Relaxed surfaces of Th8Zn5Si10Ga3 (P3m1)

Miller indices refer to the conventional cell with roughly a = 4.2 Å, c = 36.2 Å. A slab's termination, or an adsorbate's site, needn't be the most stable one. Unless it was free, the lattice is the bulk crystal's, which may come from another functional.

A (0001) slab (3 Ga, 10 Si, 8 Th and 5 Zn atoms), relaxed in r2SCAN with the first 20 atoms held:
26
Lattice="4.1571 0 0 -2.0786 3.6002 0 0 0 50.0992" pbc="T T F"
Si 0 2.4 12.302
Ga 2.079 1.2 12.458
Th 0 0 14.486
Zn 0 2.4 16.608
Si 2.079 1.2 16.659
Th 0 0 18.851
Si 2.079 1.2 20.833
Si 0 2.4 20.813
Th 0 0 22.799
Zn 2.079 1.2 25.001
Si 0 2.4 25.014
Th 0 0 27.171
Si 2.079 1.2 29.235
Ga 0 2.4 29.245
Th 0 0 31.319
Zn 2.079 1.2 33.476
Si 0 2.4 33.463
Th 0 0 35.607
Ga 0 2.4 37.657
Si 2.079 1.2 37.783
Zn 0 2.4 8.085
Si 2.079 1.2 8.366
Th 0 0 10.237
Th 0 0 39.862
Si 0 2.4 41.737
Zn 2.079 1.2 42.016
